Relaxed structures from a DFT study of these cases:
- an O vacancy with added 2 F near the interface of amorphous HfO2 on amorphous InGaZnO4
- an O vacancy near the interface of amorphous HfO2 on amorphous InGaZnO4

They can include metastable forms and reference structures, such as a clean host or a free molecule. Learned potentials proposed many of the starting structures, and made any amorphous part.

A periodic cell (F2Ga20Hf40In20O159Zn20), relaxed in r2SCAN:
261
Lattice="11 0 0 0 11 0 0 0 26.3517" pbc="T T T"
O 7.871 1.041 0.054
O 6.056 8.394 0.106
In 1.734 9.311 0.227
O 4.387 5.71 0.441
O 5.182 0.087 0.461
Ga 0.887 4.345 0.716
O 3.445 8.265 0.675
In 9.524 2.176 0.879
O 10.389 5.602 0.888
Zn 5.24 2.027 0.995
O 0.216 7.969 1.115
O 7.624 9.782 1.534
Zn 6.979 7.5 1.598
O 7.187 5.428 1.695
In 4.848 9.57 1.821
In 9.702 9.587 1.838
O 0.754 10.303 1.835
In 1.889 1.051 1.897
O 0.772 2.857 1.988
O 1.852 5.376 1.987
Zn 7.271 0.607 2.06
O 3.665 2.161 2.192
Ga 9.003 5.517 2.228
In 3.651 6.604 2.219
O 8.794 7.464 2.287
O 6.632 2.435 2.35
Ga 0.658 6.777 2.467
O 9.265 0.86 2.624
O 9.232 3.669 2.641
O 5.371 7.759 2.797
O 3.206 10.453 2.828
Zn 2.95 3.775 2.904
Zn 6.19 4.22 2.909
O 1.986 7.835 3.133
O 5.846 10.877 3.39
O 4.504 4.883 3.471
O 10.46 5.941 3.637
Ga 1.615 9.626 3.564
Zn 4.229 0.947 3.711
Zn 8.141 2.471 3.845
In 0.11 3.858 3.788
O 10.336 9.316 3.905
O 1.225 0.637 4.081
O 7.661 6.025 4.538
In 9.119 7.636 4.483
In 10.19 0.398 4.575
O 1.996 4.015 4.593
In 5.796 7.229 4.785
Ga 6.84 10.419 4.837
O 3.685 6.84 4.939
O 6.764 3.309 5.019
O 7.303 8.695 4.99
O 8.165 0.724 5.214
O 10.197 2.643 5.184
O 3.736 1.75 5.386
O 2.07 9.456 5.425
In 3.653 4.829 5.556
Ga 7.259 4.843 5.892
In 2.015 0.644 6.074
Zn 5.421 2.199 6.059
Ga 3.009 8.033 6.113
O 5.965 0.13 6.314
O 5.642 5.637 6.342
O 9.925 7.557 6.427
O 10.952 10.762 6.479
O 4.771 8.478 6.722
Zn 0.402 8.825 6.754
Ga 10.629 3.053 6.93
Ga 7.731 1.023 7.077
O 0.094 4.768 7.376
O 8.354 4.928 7.382
O 1.83 7.458 7.38
Ga 4.865 10.17 7.447
Ga 9.803 6.111 7.489
O 0.996 1.931 7.604
O 3.289 4.523 7.58
O 6.464 2.304 7.693
O 3.125 10.737 7.689
O 9.182 2.19 7.762
Zn 5.54 6.961 7.79
O 8.434 10.612 8.04
Zn 1.746 5.64 8.077
In 10.382 0.402 8.423
O 7.156 7.252 8.778
O 0.584 9.553 8.82
In 7.78 3.527 8.941
O 5.72 10.462 9.019
Zn 2.044 2.258 9.149
O 10.441 6.697 9.196
In 7.533 9.201 9.221
Ga 2.37 9.993 9.236
Ga 4.177 4.555 9.289
O 4.491 6.44 9.314
Zn 5.496 1.422 9.414
O 3.943 2.695 9.543
O 3.628 8.903 9.993
O 6.123 4.53 10.094
O 2.345 5.376 10.093
Ga 10.886 8.374 10.075
O 2.153 0.447 10.287
O 7.16 2.009 10.278
O 10.066 0.883 10.394
O 9.18 3.922 10.479
Ga 9.987 5.538 10.525
Ga 3.102 7.134 10.542
O 9.247 9.022 10.588
In 6.304 6.639 10.712
O 1.353 2.708 10.935
O 6.474 8.861 11.033
F 8.533 6.465 11.15
O 1.371 7.906 11.075
Ga 4.899 9.883 11.079
O 5.073 0.709 11.306
In 8.277 0.661 11.341
Zn 0.62 0.638 11.554
In 3.371 1.809 11.577
Ga 1.72 4.347 11.644
Zn 6.598 3.269 11.739
O 0.05 5.15 11.921
O 4.394 6.717 11.915
O 3.478 3.889 12.118
In 9.736 3.271 12.507
In 8.558 8.489 12.553
O 0.236 9.947 12.562
O 4.245 9.449 12.768
O 7.894 2.166 12.882
Ga 4.422 5.186 12.924
O 6.929 7.056 12.859
Ga 1.033 8.324 12.966
O 7.993 10.513 12.998
O 10.733 1.59 13.182
O 6.038 4.331 13.215
O 10.401 7.396 13.236
O 2.605 0.993 13.328
Zn 5.415 8.096 13.369
O 2.012 6.698 13.477
O 1.198 3.912 13.634
Zn 10.247 10.733 13.95
O 9.359 4.67 14.028
Hf 0.252 5.709 14.136
Zn 3.279 10.31 14.149
Zn 8.011 6.248 14.248
Hf 1.396 2.101 14.468
Hf 7.379 0.964 14.624
F 8.346 8.194 14.633
O 1.84 8.855 14.735
O 4.228 5.474 14.763
O 5.624 2.219 15.097
O 4.791 8.137 15.233
Hf 2.993 7.124 15.282
Hf 5.705 4.218 15.353
O 8.944 10.919 15.368
O 0.647 0.314 15.518
O 8.376 2.39 15.714
O 6.09 10.806 15.739
O 7.322 5.303 15.781
O 1.643 5.658 15.848
O 2.835 2.562 15.863
O 0.036 2.795 15.924
O 10.188 6.025 15.92
O 3.374 10.674 16.061
Hf 9.224 4.24 16.235
Hf 4.506 1.245 16.54
Hf 9.97 1.152 16.575
Hf 1.29 9.734 16.716
Hf 5.794 9.025 16.767
O 7.436 8.003 17.01
O 2.389 7.866 17.128
O 10.79 8.258 17.153
O 5.394 4.239 17.316
Hf 1.768 3.348 17.491
Hf 0.598 6.42 17.465
O 10.889 4.339 17.654
O 10.471 10.608 17.817
O 5.017 7.38 17.879
O 5.84 1.448 18.043
O 8.32 4.595 17.983
Hf 6.737 6.093 18.109
Hf 9.017 8.732 18.155
O 9.319 1.984 18.301
O 3.462 2.273 18.274
O 2.238 10.272 18.346
O 5.088 9.902 18.526
O 2.115 5.14 18.564
O 7.954 10.393 18.558
O 1.014 1.992 18.674
Hf 3.532 8.485 19.009
Hf 5.217 3.213 19.139
O 8.121 7.145 19.206
Hf 9.836 3.773 19.321
O 10.586 6.107 19.33
Hf 9.661 0.413 19.64
Hf 6.298 0.24 19.749
Hf 2.55 0.833 19.689
O 5.829 5.283 19.68
O 1.648 7.76 19.676
O 9.967 8.932 19.972
O 6.833 2.486 20.16
O 4.547 1.252 20.377
Hf 1.387 5.755 20.385
O 0.503 0.161 20.611
O 8.642 4.758 20.563
O 2.978 9.912 20.615
O 0.43 4.024 20.737
O 4.257 7.585 20.653
O 9.685 2.193 20.768
O 4.161 3.818 20.784
O 8.1 0.161 20.921
Hf 9.254 6.675 20.922
Hf 0.788 9.114 21.041
O 2.263 1.986 21.388
O 5.978 9.909 21.445
Hf 4.679 5.707 21.576
Hf 7.522 3.518 21.733
O 0.163 7.016 21.753
Hf 0.375 2.224 21.878
O 7.898 7.82 21.857
O 2.554 5.926 21.992
Hf 4.119 2.322 22.316
O 6.518 5.194 22.275
Hf 4.175 9.211 22.253
Hf 7.893 9.769 22.392
O 2.075 8.678 22.603
O 10.07 9.545 22.566
O 4.02 0.209 22.837
O 6.151 2.402 22.874
O 8.963 5.654 22.878
O 5.09 7.377 23.09
O 4.155 4.279 23.207
O 8.696 2.9 23.266
O 0.61 0.804 23.452
O 0.395 3.388 23.521
Hf 1.53 6.954 23.456
Hf 7.246 6.716 23.561
O 8.511 0.112 24.006
O 7.261 8.751 24.118
O 3.259 2.111 24.29
Hf 9.688 4.415 24.352
Hf 10.394 10.413 24.37
O 3.953 9.253 24.512
O 6.116 0.292 24.559
Hf 7.299 1.985 24.581
O 0.093 6.015 24.607
O 2.952 6.328 24.706
Hf 4.118 0.232 24.863
O 5.89 5.821 24.882
O 0.607 8.623 24.882
Hf 1.2 2.059 25.002
Hf 4.01 4.342 25.173
O 8.479 6.335 25.278
Hf 4.58 7.407 25.32
O 8.248 3.587 25.635
O 5.575 3.052 25.719
Hf 7.263 10.016 25.788
O 10.782 0.811 25.915
O 10.753 3.349 25.927
Hf 10.15 7.269 25.871
O 9.298 9.252 25.908
O 2.268 3.682 26.007
O 2.375 0.383 26.105
Zn 6.865 4.832 26.245

A periodic cell (F2Ga20Hf40In20O159Zn20), relaxed in r2SCAN:
261
Lattice="11 0 0 0 11 0 0 0 26.3517" pbc="T T T"
O 7.867 1.05 0.045
O 6.062 8.396 0.097
In 1.727 9.318 0.244
O 5.182 0.079 0.448
O 4.391 5.708 0.432
Ga 0.869 4.347 0.724
O 3.447 8.27 0.665
In 9.512 2.19 0.892
O 10.374 5.607 0.888
Zn 5.254 2.02 0.992
O 0.209 7.976 1.121
O 7.62 9.793 1.53
Zn 6.983 7.519 1.602
O 7.191 5.443 1.7
In 4.838 9.581 1.826
O 0.745 10.315 1.84
In 1.873 1.065 1.918
In 9.696 9.598 1.856
O 0.76 2.874 2.002
O 1.854 5.398 1.963
Zn 7.278 0.611 2.08
O 3.671 2.154 2.176
Ga 9.005 5.527 2.247
In 3.648 6.611 2.21
O 6.649 2.44 2.336
O 8.792 7.479 2.301
Ga 0.661 6.788 2.475
O 9.268 0.861 2.625
O 9.232 3.679 2.66
Zn 2.958 3.789 2.843
O 5.362 7.763 2.785
O 3.195 10.459 2.828
Zn 6.203 4.215 2.905
O 1.989 7.853 3.128
O 4.515 4.891 3.441
O 5.833 10.885 3.387
O 10.464 5.954 3.638
Ga 1.6 9.64 3.578
Zn 4.212 0.953 3.718
In 0.102 3.871 3.848
Zn 8.161 2.477 3.875
O 10.336 9.33 3.917
O 1.229 0.641 4.094
O 2.027 3.972 4.533
In 9.114 7.643 4.501
In 10.191 0.417 4.597
O 7.672 6.005 4.554
In 5.785 7.186 4.757
Ga 6.818 10.397 4.834
O 3.663 6.809 4.935
O 6.764 3.288 5.031
O 7.274 8.671 4.964
O 8.15 0.692 5.207
O 10.174 2.625 5.207
O 3.735 1.744 5.401
O 2.046 9.454 5.434
In 3.643 4.787 5.531
Ga 7.268 4.819 5.911
In 2.005 0.662 6.107
Zn 5.418 2.183 6.082
Ga 2.97 8.011 6.093
O 5.96 0.097 6.326
O 5.622 5.588 6.309
O 9.872 7.613 6.458
O 10.958 10.785 6.497
O 4.732 8.477 6.675
Zn 0.385 8.84 6.751
O 0.149 4.894 6.891
Ga 10.605 3.128 6.978
Ga 7.724 0.993 7.068
O 8.372 4.888 7.397
Ga 9.829 6.092 7.44
O 1.81 7.448 7.387
Ga 4.862 10.138 7.457
O 0.972 1.97 7.62
O 3.249 4.472 7.553
O 9.16 2.17 7.742
O 6.454 2.258 7.709
Zn 5.458 6.95 7.7
O 3.133 10.727 7.71
Zn 1.699 5.589 7.989
O 8.441 10.604 8.05
In 10.378 0.415 8.444
O 7.103 7.259 8.644
O 0.589 9.542 8.807
In 7.828 3.453 8.954
O 5.733 10.363 9.043
Zn 1.969 2.258 9.205
F 10.494 4.047 9.219
O 4.412 6.424 9.223
O 10.303 6.65 9.203
In 7.556 9.158 9.195
Ga 4.136 4.5 9.251
Ga 2.371 9.977 9.252
Zn 5.474 1.37 9.425
O 3.903 2.638 9.537
O 6.049 4.497 9.96
Ga 10.892 8.283 9.981
O 3.608 8.865 10.033
O 2.333 5.334 10.096
O 2.135 0.424 10.299
O 7.116 1.972 10.282
O 10.035 0.943 10.412
Ga 9.867 5.358 10.475
In 6.237 6.577 10.484
Ga 3.09 7.081 10.533
O 9.288 9.028 10.507
O 8.639 4.027 10.925
O 1.375 2.658 11.032
O 1.338 7.854 11.055
O 6.514 8.693 11.079
Ga 4.925 9.777 11.091
F 8.364 6.535 11.208
O 5.055 0.603 11.291
In 8.237 0.658 11.35
Zn 0.604 0.637 11.547
In 3.404 1.794 11.578
Zn 6.776 3.43 11.714
Ga 1.694 4.342 11.665
O 10.967 5.126 11.912
O 4.522 6.692 11.86
O 3.495 3.889 12.103
In 8.639 8.443 12.418
In 9.711 3.222 12.593
O 0.263 9.943 12.556
O 4.321 9.368 12.811
O 7.851 2.105 12.938
Ga 4.448 5.181 12.894
Ga 1.04 8.319 12.943
O 8.127 10.463 12.998
O 10.754 1.567 13.228
O 6.101 4.421 13.209
O 2.677 1.002 13.367
O 2.003 6.693 13.419
O 10.359 7.481 13.396
Zn 5.63 8.229 13.512
O 1.252 3.935 13.636
O 7.352 7.562 13.719
Zn 10.206 10.719 13.911
Hf 0.203 5.709 14.13
Zn 3.337 10.308 14.131
O 9.54 4.491 14.187
Hf 1.424 2.116 14.451
Hf 7.392 0.986 14.65
O 4.242 5.497 14.745
O 1.893 8.857 14.712
O 5.68 2.284 15.111
Zn 8.337 7.007 15.239
Hf 3.004 7.129 15.23
Hf 5.783 4.297 15.319
O 4.775 8.184 15.325
O 8.943 10.883 15.393
O 0.654 0.287 15.521
O 6.05 10.824 15.699
O 8.408 2.364 15.755
O 1.546 5.742 15.806
O 2.847 2.596 15.866
O 7.356 5.363 15.894
O 10.04 6.164 15.946
O 0.11 2.746 15.983
O 3.36 10.719 16.05
Hf 9.245 4.209 16.249
Hf 4.507 1.294 16.509
Hf 9.998 1.117 16.58
O 7.694 8.255 16.662
Hf 1.391 9.755 16.668
Hf 5.869 9.056 16.771
O 2.484 7.847 17.126
O 10.867 8.311 17.133
O 5.398 4.212 17.313
Hf 1.754 3.339 17.488
Hf 0.635 6.471 17.497
O 10.896 4.397 17.6
O 5.245 7.374 17.884
O 10.46 10.615 17.874
O 5.819 1.424 18.033
O 8.337 4.516 18.029
Hf 9.09 8.795 18.143
Hf 6.729 5.942 18.161
O 9.36 2.008 18.299
O 3.443 2.251 18.266
O 2.264 10.279 18.343
O 2.119 5.149 18.543
O 5.11 9.877 18.526
O 7.95 10.396 18.58
O 1.006 2.028 18.727
Hf 3.568 8.48 19.009
Hf 5.189 3.165 19.144
O 8.13 7.166 19.051
Hf 9.869 3.814 19.322
O 10.601 6.083 19.326
O 1.646 7.75 19.628
Hf 9.653 0.48 19.653
Hf 2.542 0.832 19.689
O 5.857 5.178 19.722
Hf 6.301 0.233 19.763
O 9.975 8.819 19.994
O 6.823 2.443 20.15
O 4.533 1.246 20.37
Hf 1.413 5.757 20.395
O 0.483 0.141 20.604
O 8.652 4.79 20.564
O 4.256 7.527 20.62
O 2.992 9.881 20.598
O 9.672 2.243 20.783
O 4.122 3.804 20.788
O 0.463 4.036 20.753
O 8.109 0.17 20.935
Hf 9.262 6.729 20.88
Hf 0.793 9.098 21.033
O 2.255 1.957 21.407
O 5.972 9.91 21.435
Hf 4.671 5.676 21.615
Hf 7.53 3.507 21.702
O 0.178 7.012 21.738
O 7.864 7.823 21.808
Hf 0.376 2.246 21.895
O 2.556 5.928 22.014
Hf 4.113 2.314 22.325
O 6.527 5.176 22.284
Hf 4.176 9.208 22.259
Hf 7.899 9.766 22.393
O 2.074 8.68 22.595
O 10.063 9.53 22.565
O 4.017 0.199 22.833
O 6.15 2.4 22.851
O 8.987 5.703 22.87
O 5.083 7.371 23.074
O 4.155 4.273 23.218
O 8.684 2.927 23.262
O 0.595 0.813 23.453
O 0.397 3.401 23.529
Hf 7.258 6.715 23.544
Hf 1.525 6.961 23.474
O 8.51 0.112 24.002
O 7.265 8.748 24.106
O 3.25 2.102 24.287
Hf 9.678 4.436 24.353
Hf 10.387 10.415 24.374
O 6.112 0.3 24.549
O 3.961 9.25 24.498
Hf 7.285 2.002 24.581
O 0.096 6.021 24.618
O 2.953 6.333 24.707
Hf 4.113 0.229 24.867
O 5.899 5.833 24.873
O 0.61 8.625 24.885
Hf 1.191 2.056 25.014
Hf 4.005 4.343 25.191
O 8.48 6.327 25.273
Hf 4.589 7.41 25.318
O 8.238 3.598 25.632
O 5.568 3.047 25.707
Hf 7.26 10.027 25.785
O 10.775 0.809 25.916
O 10.741 3.35 25.927
Hf 10.145 7.276 25.88
O 9.293 9.253 25.905
O 2.262 3.68 26.016
O 2.37 0.382 26.104
Zn 6.883 4.867 26.244

A periodic cell (F2Ga20Hf40In20O159Zn20), relaxed in r2SCAN:
261
Lattice="11 0 0 0 11 0 0 0 26.3517" pbc="T T T"
O 7.861 1.06 0.059
O 6.048 8.405 0.115
In 1.727 9.326 0.239
O 4.38 5.717 0.442
O 5.177 0.092 0.451
Ga 0.865 4.353 0.733
O 3.438 8.275 0.673
In 9.515 2.196 0.9
O 10.368 5.609 0.878
Zn 5.25 2.029 1.009
O 0.211 7.979 1.123
O 7.613 9.8 1.539
Zn 6.974 7.523 1.613
O 7.184 5.449 1.715
In 4.836 9.586 1.824
O 0.744 10.319 1.837
In 1.865 1.074 1.915
In 9.694 9.612 1.85
O 0.752 2.882 2.01
O 1.849 5.406 1.972
Zn 7.28 0.625 2.083
O 3.661 2.163 2.181
Ga 9.005 5.532 2.236
In 3.648 6.62 2.224
O 8.787 7.483 2.3
O 6.642 2.449 2.361
Ga 0.661 6.798 2.48
O 9.277 0.854 2.615
O 9.229 3.687 2.666
O 5.361 7.774 2.804
O 3.19 10.465 2.825
Zn 2.956 3.796 2.854
Zn 6.207 4.228 2.941
O 1.986 7.86 3.14
O 5.821 10.895 3.375
O 4.51 4.897 3.463
O 10.458 5.964 3.636
Ga 1.597 9.649 3.576
Zn 4.197 0.955 3.72
Zn 8.158 2.499 3.889
In 0.1 3.886 3.861
O 10.334 9.335 3.915
O 1.221 0.643 4.094
O 2.026 3.983 4.542
In 9.109 7.657 4.492
In 10.182 0.418 4.597
O 7.667 6.029 4.59
In 5.787 7.216 4.787
Ga 6.814 10.418 4.815
O 3.669 6.834 4.935
O 6.753 3.336 5.038
O 7.279 8.698 4.978
O 8.135 0.727 5.181
O 10.16 2.618 5.195
O 3.72 1.744 5.402
O 2.047 9.465 5.436
In 3.634 4.821 5.54
Ga 7.255 4.85 5.952
In 1.986 0.665 6.107
Zn 5.407 2.208 6.053
Ga 2.975 8.027 6.098
O 5.947 0.125 6.298
O 5.628 5.647 6.366
O 9.863 7.628 6.456
O 10.938 10.795 6.508
O 4.739 8.483 6.705
Zn 0.383 8.859 6.747
O 0.146 4.867 6.816
Ga 7.712 1.01 7.044
Ga 10.605 3.105 6.965
O 8.363 4.926 7.446
Ga 9.861 6.077 7.38
O 1.815 7.459 7.385
Ga 4.84 10.176 7.428
O 0.958 1.953 7.615
O 3.231 4.537 7.555
O 9.157 2.163 7.743
O 6.451 2.291 7.68
O 3.111 10.743 7.709
Zn 5.447 6.982 7.789
Zn 1.65 5.609 7.998
O 8.448 10.588 7.959
In 10.352 0.4 8.489
O 0.613 9.532 8.794
O 7.008 7.321 8.876
In 7.829 3.414 8.966
O 5.695 10.444 8.999
O 10.516 6.546 9.113
Zn 1.911 2.277 9.205
F 10.639 3.945 9.173
In 7.585 9.225 9.178
Ga 4.097 4.509 9.261
O 4.479 6.396 9.319
Ga 2.389 9.972 9.255
Zn 5.44 1.446 9.378
O 3.839 2.656 9.5
Ga 10.964 8.204 9.925
O 6.056 4.414 10.01
O 3.688 8.907 10.031
O 2.366 5.343 10.105
O 7.149 1.878 10.244
O 2.055 0.399 10.316
Ga 9.99 5.264 10.394
O 9.371 8.926 10.446
O 9.894 0.844 10.49
Ga 3.15 7.113 10.53
In 6.359 6.418 10.653
O 8.708 3.964 10.873
O 1.33 2.66 11.036
F 8.587 6.465 10.977
O 1.415 7.87 11.043
Ga 4.984 9.958 11.042
O 6.835 9.494 11.139
O 5.024 0.776 11.284
In 8.02 0.398 11.395
Zn 0.505 0.48 11.545
In 3.295 1.778 11.571
Ga 1.724 4.341 11.647
Zn 6.721 3.196 11.687
O 0.027 5.101 11.873
O 4.541 6.714 11.902
O 3.516 3.868 12.095
In 9.741 3.031 12.449
In 8.775 8.451 12.415
O 0.194 9.848 12.602
O 4.402 9.453 12.743
O 7.122 7.186 12.84
O 7.82 1.961 12.931
Ga 4.469 5.147 12.88
Ga 1.048 8.261 12.941
O 6.181 4.417 13.12
O 8.304 10.37 13.221
O 10.795 1.489 13.25
O 10.373 7.378 13.326
O 2.687 0.94 13.377
O 2.007 6.64 13.427
Zn 5.513 8.083 13.37
O 1.256 3.873 13.616
Zn 7.784 5.591 13.687
O 9.4 4.495 13.956
Zn 10.235 10.679 14.026
Hf 0.242 5.624 14.089
Zn 3.366 10.255 14.127
Hf 1.456 2.067 14.46
Hf 7.477 0.905 14.732
O 4.246 5.429 14.702
O 1.908 8.812 14.69
O 5.691 2.216 15.147
Hf 3.003 7.083 15.244
O 4.827 8.072 15.205
Hf 5.671 4.188 15.422
O 0.71 0.277 15.557
O 7.352 5.191 15.598
O 8.999 10.855 15.583
O 8.492 2.342 15.743
O 6.093 10.787 15.739
O 1.661 5.624 15.818
O 2.911 2.549 15.862
O 0.15 2.784 15.934
O 10.213 5.979 15.861
O 3.428 10.601 16.059
Hf 9.203 4.246 16.201
Hf 4.52 1.208 16.549
Hf 10.081 1.157 16.659
Hf 5.797 9.007 16.746
Hf 1.357 9.696 16.701
O 7.534 8.146 16.834
O 2.441 7.832 17.105
O 10.822 8.252 17.105
O 5.412 4.287 17.354
Hf 0.592 6.39 17.423
Hf 1.767 3.334 17.461
O 10.869 4.326 17.645
O 8.289 4.628 17.931
O 5.09 7.38 17.891
O 10.486 10.585 17.905
O 5.841 1.452 18.051
Hf 9.046 8.799 18.105
Hf 6.713 6.083 18.195
O 9.325 2 18.339
O 3.461 2.275 18.283
O 2.27 10.261 18.338
O 2.097 5.142 18.537
O 5.11 9.896 18.528
O 1.012 1.93 18.59
O 7.967 10.422 18.616
Hf 3.543 8.494 19.024
O 8.098 7.215 19.146
Hf 5.203 3.195 19.172
Hf 9.812 3.817 19.322
O 10.579 6.113 19.299
Hf 9.633 0.449 19.683
Hf 2.538 0.834 19.688
O 5.824 5.286 19.727
O 1.655 7.774 19.669
Hf 6.297 0.232 19.769
O 9.961 8.855 19.985
O 6.835 2.51 20.173
O 4.546 1.267 20.378
Hf 1.379 5.772 20.365
O 8.596 4.821 20.519
O 0.487 0.166 20.617
O 2.985 9.921 20.61
O 0.429 4.029 20.7
O 4.253 7.583 20.656
O 9.66 2.245 20.8
O 4.145 3.825 20.797
Hf 9.25 6.743 20.881
O 8.084 0.19 20.97
Hf 0.77 9.115 21.039
O 2.251 1.997 21.377
O 5.965 9.911 21.448
Hf 4.657 5.712 21.617
Hf 7.545 3.545 21.748
O 0.155 7.018 21.74
Hf 0.369 2.255 21.893
O 7.88 7.829 21.855
O 2.533 5.926 21.987
Hf 4.114 2.331 22.327
O 6.502 5.195 22.296
Hf 4.164 9.221 22.265
Hf 7.881 9.778 22.418
O 2.064 8.683 22.596
O 10.056 9.55 22.568
O 4.01 0.221 22.838
O 6.149 2.428 22.87
O 8.952 5.637 22.854
O 5.072 7.38 23.093
O 4.138 4.29 23.221
O 8.691 2.908 23.295
O 0.594 0.824 23.452
O 0.397 3.415 23.524
Hf 1.521 6.958 23.458
Hf 7.248 6.715 23.559
O 8.502 0.11 24.024
O 7.241 8.753 24.127
O 3.248 2.121 24.292
Hf 9.67 4.442 24.371
Hf 10.387 10.425 24.379
O 3.95 9.265 24.509
O 6.108 0.31 24.553
Hf 7.282 2.009 24.598
O 0.085 6.033 24.605
O 2.945 6.34 24.705
Hf 4.108 0.244 24.871
O 5.892 5.84 24.892
O 0.602 8.637 24.887
Hf 1.188 2.068 25.012
Hf 3.991 4.352 25.191
O 8.488 6.34 25.258
Hf 4.579 7.419 25.325
O 5.56 3.062 25.726
O 8.228 3.613 25.653
Hf 7.252 10.034 25.796
O 10.774 0.817 25.917
O 10.74 3.353 25.931
Hf 10.147 7.288 25.878
O 9.288 9.26 25.914
O 2.254 3.689 26.022
O 2.365 0.396 26.106
Zn 6.842 4.848 26.27
